Relaxed structures: P42/mnm TiO2(101) on Pnma Ca2GeO4(100)

3 cells of TiO2(101) on 2 of Ca2GeO4(100), with [10-1] along [001]; the film is strained by −1.6% and −4.0% in the plane and +2.5% along its normal. The learned potential PET-MAD placed the film on the substrate, for up to three pairs of terminations. DFT then relaxed up to 6 Å on each side of the interface, with the rest of the substrate held and the rest of the film rigid, and the same atoms of each slab alone.

The interface (32 Ca, 16 Ge, 160 O and 48 Ti atoms), relaxed in r2SCAN+rVV10:
256
Lattice="5.2371 0 0 0 13.5384 0 0 0 56" pbc="T T F"
Ca 2.791 1.692 6.923
Ca 2.791 8.462 6.923
O 3.718 3.599 7.304
O 3.717 6.556 7.308
O 3.718 10.368 7.304
O 3.717 13.325 7.308
Ge 3.054 5.076 8.013
Ge 3.054 11.845 8.013
O 1.338 5.077 8.212
O 1.338 11.846 8.212
O 1.485 1.69 8.617
O 1.485 8.459 8.617
Ca 0.047 3.427 9.116
Ca 0.047 6.723 9.12
Ca 0.047 10.196 9.116
Ca 0.047 13.492 9.12
O 3.817 5.074 9.641
O 3.817 11.843 9.641
O 4.006 1.692 10.128
O 4.006 8.461 10.128
Ge 2.271 1.691 10.246
Ge 2.271 8.46 10.246
O 1.504 0.299 10.997
O 1.502 3.083 10.996
O 1.504 7.068 10.997
O 1.502 9.852 10.996
Ca 2.599 5.076 11.58
Ca 2.599 11.845 11.58
Ca 5.195 1.692 12.261
Ca 5.195 8.461 12.261
O 4.105 3.677 12.902
O 4.105 6.477 12.902
O 4.105 10.446 12.902
O 4.105 13.246 12.902
O 1.386 5.077 13.712
Ge 4.877 5.077 13.673
O 1.386 11.846 13.712
Ge 4.877 11.846 13.673
O 1.111 1.692 14.239
O 1.111 8.461 14.239
Ca 2.619 0 14.766
Ca 2.619 3.385 14.766
Ca 2.619 6.769 14.766
Ca 2.619 10.154 14.766
O 4.126 5.077 15.294
O 4.126 11.846 15.294
O 3.851 1.692 15.821
O 3.851 8.461 15.821
Ge 0.36 1.692 15.86
Ge 0.36 8.461 15.86
O 1.132 0.292 16.63
O 1.132 3.092 16.63
O 1.132 7.061 16.63
O 1.132 9.861 16.63
Ca 0.042 5.077 17.272
Ca 0.042 11.846 17.272
Ca 2.66 1.692 17.938
Ca 2.66 8.461 17.938
O 3.75 3.677 18.579
O 3.75 6.477 18.579
O 3.75 10.446 18.579
O 3.75 13.246 18.579
Ge 2.979 5.077 19.35
Ge 2.979 11.846 19.35
O 1.232 5.077 19.389
O 1.232 11.846 19.389
O 1.508 1.692 19.916
O 1.508 8.461 19.916
Ca 0 0 20.443
Ca 0 3.385 20.443
Ca 0 6.769 20.443
Ca 0 10.154 20.443
O 3.729 5.077 20.971
O 3.729 11.846 20.971
Ge 2.258 1.692 21.537
O 4.005 1.692 21.498
Ge 2.258 8.461 21.537
O 4.005 8.461 21.498
O 1.487 0.292 22.307
O 1.487 3.092 22.307
O 1.487 7.061 22.307
O 1.487 9.861 22.307
Ca 2.577 5.077 22.949
Ca 2.577 11.846 22.949
Ca 5.209 1.71 23.636
Ca 5.22 8.445 23.647
O 4.102 3.682 24.135
O 4.085 6.509 24.186
O 4.142 13.2 24.203
O 4.109 10.443 24.253
O 1.316 5.084 24.884
Ge 4.822 5.086 24.947
Ge 4.884 11.825 25.024
O 1.373 11.833 25.342
O 1.087 1.488 25.673
O 1.041 8.688 25.736
Ca 2.516 3.365 25.941
Ca 2.764 0.095 26.046
Ca 2.513 6.769 26.018
Ca 2.754 10.053 26.157
O 3.911 5.049 26.473
O 4.11 11.856 26.646
O 3.832 1.785 26.925
O 3.764 8.358 27.129
Ge 0.286 1.889 27.239
Ge 0.246 8.236 27.287
O 0.967 3.45 27.543
O 0.856 6.64 27.471
Ca 0.625 11.877 28.037
O 0.787 0.572 28.407
Ca 4.906 5.035 28.389
O 0.796 9.474 28.479
O 2.241 11.243 29.701
O 5.018 2.676 29.794
O 2.555 6.373 29.809
O 5.137 6.891 29.943
O 4.901 11.512 29.921
O 2.428 2.071 29.966
Ti 0.892 1.234 30.289
Ti 0.946 10.023 30.338
Ti 3.633 7.645 30.645
Ti 3.477 12.288 30.688
Ti 3.614 3.143 30.858
Ti 1.162 5.868 30.916
O 4.446 0.37 31.222
O 1.963 8.674 31.216
O 4.709 4.773 31.342
O 4.577 9.252 31.263
O 1.841 13.29 31.339
O 2.071 4.256 31.387
O 0.787 2.008 32.288
O 3.437 6.971 32.34
O 0.908 10.931 32.291
O 3.474 11.546 32.338
O 3.466 2.525 32.553
O 0.844 6.516 32.557
Ti 4.539 0.995 33.031
Ti 4.653 10.14 33.019
Ti 1.856 12.434 33.039
Ti 1.787 3.309 33.103
Ti 4.458 5.499 33.11
Ti 1.952 8.014 33.15
O 3.049 9.294 33.842
O 3.001 0.22 33.867
O 0.347 4.205 33.916
O 2.951 4.774 33.909
O 0.393 8.757 33.884
O 0.369 13.23 33.857
O 1.901 2.487 34.849
O 4.529 10.992 34.833
O 4.539 1.923 34.88
O 4.535 6.466 34.853
O 1.948 7.077 34.872
O 1.897 11.507 34.85
Ti 2.993 1.087 35.636
Ti 0.372 3.344 35.64
Ti 2.993 5.6 35.636
Ti 0.372 7.856 35.64
Ti 2.993 10.113 35.636
Ti 0.372 12.369 35.64
O 1.472 0.218 36.426
O 4.087 4.216 36.428
O 1.472 4.731 36.426
O 4.087 8.729 36.428
O 1.472 9.244 36.426
O 4.087 13.241 36.428
O 2.972 1.959 37.403
O 0.354 2.472 37.401
O 2.972 6.471 37.403
O 0.354 6.985 37.401
O 2.972 10.984 37.403
O 0.354 11.497 37.401
Ti 1.455 1.087 38.185
Ti 4.071 3.344 38.189
Ti 1.455 5.6 38.185
Ti 4.071 7.856 38.189
Ti 1.455 10.113 38.185
Ti 4.071 12.369 38.189
O 5.171 0.218 38.975
O 2.55 4.216 38.977
O 5.171 4.731 38.975
O 2.55 8.729 38.977
O 5.171 9.244 38.975
O 2.55 13.241 38.977
O 4.054 2.472 39.949
O 4.054 6.985 39.949
O 4.054 11.497 39.949
O 1.434 1.959 39.952
O 1.434 6.471 39.952
O 1.434 10.984 39.952
Ti 5.154 1.087 40.734
Ti 2.534 3.344 40.737
Ti 5.154 5.6 40.734
Ti 2.534 7.856 40.737
Ti 5.154 10.113 40.734
Ti 2.534 12.369 40.737
O 3.634 0.218 41.524
O 1.012 4.216 41.525
O 3.634 4.731 41.524
O 1.012 8.729 41.525
O 3.634 9.244 41.524
O 1.012 13.241 41.525
O 5.134 1.959 42.5
O 2.516 2.472 42.498
O 5.134 6.471 42.5
O 2.516 6.985 42.498
O 5.134 10.984 42.5
O 2.516 11.497 42.498
Ti 3.617 1.087 43.283
Ti 0.996 3.344 43.286
Ti 3.617 5.6 43.283
Ti 0.996 7.856 43.286
Ti 3.617 10.113 43.283
Ti 0.996 12.369 43.286
O 2.088 0.235 44.073
O 4.707 4.196 44.068
O 2.088 4.748 44.073
O 4.707 8.709 44.068
O 2.088 9.261 44.073
O 4.707 13.222 44.068
O 3.626 1.946 45.046
O 1.006 2.482 45.046
O 3.626 6.459 45.046
O 1.006 6.995 45.046
O 3.626 10.972 45.046
O 1.006 11.508 45.046
Ti 2.11 1.178 45.855
Ti 4.729 3.247 45.862
Ti 2.11 5.691 45.855
Ti 4.729 7.76 45.862
Ti 2.11 10.204 45.855
Ti 4.729 12.273 45.862
O 0.542 0.219 46.542
O 3.161 4.21 46.542
O 0.542 4.732 46.542
O 3.161 8.723 46.542
O 0.542 9.245 46.542
O 3.161 13.236 46.542
O 2.055 1.934 47.614
O 4.675 2.494 47.611
O 2.055 6.447 47.614
O 4.675 7.007 47.611
O 2.055 10.96 47.614
O 4.675 11.52 47.611
Ti 0.453 0.875 48.251
Ti 3.067 3.551 48.251
Ti 0.453 5.388 48.251
Ti 3.067 8.064 48.251
Ti 0.453 9.901 48.251
Ti 3.067 12.577 48.251
O 4.219 0.223 49.087
O 1.601 4.206 49.092
O 4.219 4.736 49.087
O 1.601 8.719 49.092
O 4.219 9.249 49.087
O 1.601 13.231 49.092

The strained slab of P42/mnm TiO2(101) alone (96 O and 48 Ti atoms), relaxed in r2SCAN+rVV10:
144
Lattice="5.2371 0 0 0 13.5384 0 0 0 33.6" pbc="T T F"
O 2.419 1.943 7.177
O 5.038 2.477 7.179
O 2.42 6.453 7.177
O 5.039 6.992 7.179
O 2.419 10.97 7.178
O 5.038 11.502 7.178
Ti 0.941 1.281 7.999
Ti 3.558 3.136 7.997
Ti 0.938 5.796 7.998
Ti 3.556 7.648 7.998
Ti 0.941 10.308 7.997
Ti 3.559 12.164 7.999
O 4.562 0.239 8.653
O 1.943 4.18 8.654
O 4.563 4.753 8.652
O 1.944 8.692 8.652
O 4.562 9.264 8.655
O 1.943 13.206 8.653
O 0.856 1.938 9.718
O 3.474 2.481 9.718
O 0.854 6.452 9.718
O 3.473 6.993 9.718
O 0.857 10.963 9.717
O 3.475 11.507 9.718
Ti 4.513 0.998 10.405
Ti 1.893 3.422 10.406
Ti 4.513 5.509 10.405
Ti 1.893 7.934 10.408
Ti 4.513 10.022 10.403
Ti 1.893 12.446 10.408
O 3.001 0.223 11.216
O 0.383 4.198 11.217
O 3.002 4.735 11.217
O 0.383 8.712 11.218
O 3.001 9.248 11.216
O 0.383 13.224 11.217
O 4.536 1.935 12.188
O 1.917 2.485 12.19
O 4.536 6.448 12.188
O 1.917 6.998 12.188
O 4.536 10.961 12.19
O 1.917 11.511 12.188
Ti 3.006 1.081 12.974
Ti 0.385 3.337 12.978
Ti 3.006 5.593 12.974
Ti 0.385 7.85 12.978
Ti 3.006 10.106 12.974
Ti 0.385 12.363 12.978
O 1.485 0.212 13.765
O 4.1 4.209 13.766
O 1.485 4.724 13.765
O 4.1 8.722 13.766
O 1.485 9.237 13.765
O 4.1 13.235 13.766
O 2.985 1.952 14.741
O 0.367 2.465 14.739
O 2.985 6.465 14.741
O 0.367 6.978 14.739
O 2.985 10.978 14.741
O 0.367 11.491 14.739
Ti 1.468 1.081 15.523
Ti 4.084 3.337 15.527
Ti 1.468 5.593 15.523
Ti 4.084 7.85 15.527
Ti 1.468 10.106 15.523
Ti 4.084 12.363 15.527
O 5.184 0.212 16.313
O 2.563 4.209 16.315
O 5.184 4.724 16.313
O 2.563 8.722 16.315
O 5.184 9.237 16.313
O 2.563 13.235 16.315
O 1.448 1.952 17.29
O 4.067 2.465 17.288
O 1.448 6.465 17.29
O 4.067 6.978 17.288
O 1.448 10.978 17.29
O 4.067 11.491 17.288
Ti 5.168 1.081 18.072
Ti 2.547 3.337 18.076
Ti 5.168 5.593 18.072
Ti 2.547 7.85 18.076
Ti 5.168 10.106 18.072
Ti 2.547 12.363 18.076
O 3.647 0.212 18.862
O 1.025 4.209 18.863
O 3.647 4.724 18.862
O 1.025 8.722 18.863
O 3.647 9.237 18.862
O 1.025 13.235 18.863
O 5.147 1.952 19.838
O 2.53 2.465 19.836
O 5.147 6.465 19.838
O 2.53 6.978 19.836
O 5.147 10.978 19.838
O 2.53 11.491 19.836
Ti 3.63 1.081 20.621
Ti 1.009 3.337 20.625
Ti 3.63 5.593 20.621
Ti 1.009 7.85 20.625
Ti 3.63 10.106 20.621
Ti 1.009 12.363 20.625
O 2.101 0.229 21.412
O 4.72 4.19 21.406
O 2.101 4.742 21.412
O 4.72 8.703 21.406
O 2.101 9.255 21.412
O 4.72 13.215 21.406
O 3.639 1.94 22.384
O 1.02 2.476 22.384
O 3.639 6.453 22.384
O 1.02 6.989 22.384
O 3.639 10.966 22.384
O 1.02 11.502 22.384
Ti 2.124 1.171 23.193
Ti 4.742 3.241 23.2
Ti 2.124 5.684 23.193
Ti 4.742 7.754 23.2
Ti 2.124 10.197 23.193
Ti 4.742 12.266 23.2
O 0.555 0.212 23.88
O 3.174 4.204 23.881
O 0.555 4.725 23.88
O 3.174 8.717 23.881
O 0.555 9.238 23.88
O 3.174 13.229 23.881
O 4.688 2.487 24.949
O 4.688 7 24.949
O 4.688 11.513 24.949
O 2.069 1.928 24.952
O 2.069 6.441 24.952
O 2.069 10.954 24.952
Ti 0.466 0.869 25.589
Ti 3.081 3.545 25.589
Ti 0.466 5.381 25.589
Ti 3.081 8.058 25.589
Ti 0.466 9.894 25.589
Ti 3.081 12.57 25.589
O 4.232 0.217 26.425
O 1.615 4.199 26.43
O 4.232 4.729 26.425
O 1.615 8.712 26.43
O 4.232 9.242 26.425
O 1.615 13.225 26.43
